Relaxed structures from a DFT study of the gas-phase ligand exchange HfF4 + AlH(CH3)2 → HfHF3 + Al(CH3)2F

They can include metastable forms and fragments. Learned potentials proposed many of the starting structures.

The products' complex (1 Al, 2 C, 4 F, 7 H and 1 Hf atoms, singlet), relaxed in ωB97X-D3(BJ):
15
pbc="F F F"
Hf -1.653 -0.131 -1.824
F -1.172 -0.012 -3.658
F -2.776 -1.658 -1.843
F -1.325 -0.379 0.266
F 0.36 0.241 -1.332
Al 0.446 0.012 0.498
C 0.611 1.753 1.329
H 0.4 1.706 2.411
H -0.086 2.488 0.893
H 1.63 2.162 1.218
C 1.412 -1.628 0.86
H 1.092 -2.458 0.207
H 2.498 -1.498 0.714
H 1.266 -1.96 1.902
H -2.704 1.362 -1.642

An intermediate (1 Al, 2 C, 4 F, 7 H and 1 Hf atoms, singlet), relaxed in ωB97X-D3(BJ):
15
pbc="F F F"
Hf -0.77 -0.065 -2.273
F 0.882 0.514 -1.076
F -1 1.696 -2.948
F -2.509 -0.808 -2.525
F 0.305 -1.194 -3.36
Al 0.251 0.03 0.566
C -0.276 1.622 1.543
H -0.779 2.361 0.897
H 0.598 2.123 1.994
H -0.969 1.38 2.367
C 1.198 -1.544 1.192
H 2.18 -1.275 1.619
H 0.635 -2.066 1.984
H 1.381 -2.272 0.384
H -1.126 -0.501 -0.365

The reactants' complex (1 Al, 2 C, 4 F, 7 H and 1 Hf atoms, singlet), relaxed in ωB97X-D3(BJ):
15
pbc="F F F"
Hf 0.466 -0.418 -1.928
F 1.612 -0.676 -0.158
F -0.989 -0.216 -3.157
F 1.206 -2.035 -2.602
F 1.444 1.162 -2.325
Al 0.338 -0.516 1.102
C 0.512 1.213 1.971
H -0.358 1.444 2.609
H 0.61 2.034 1.24
H 1.404 1.25 2.619
C -1.257 -0.356 -0.295
H -1.762 -0.369 0.689
H -1.624 0.586 -0.744
H -1.761 -1.183 -0.829
H 0.159 -1.92 1.807
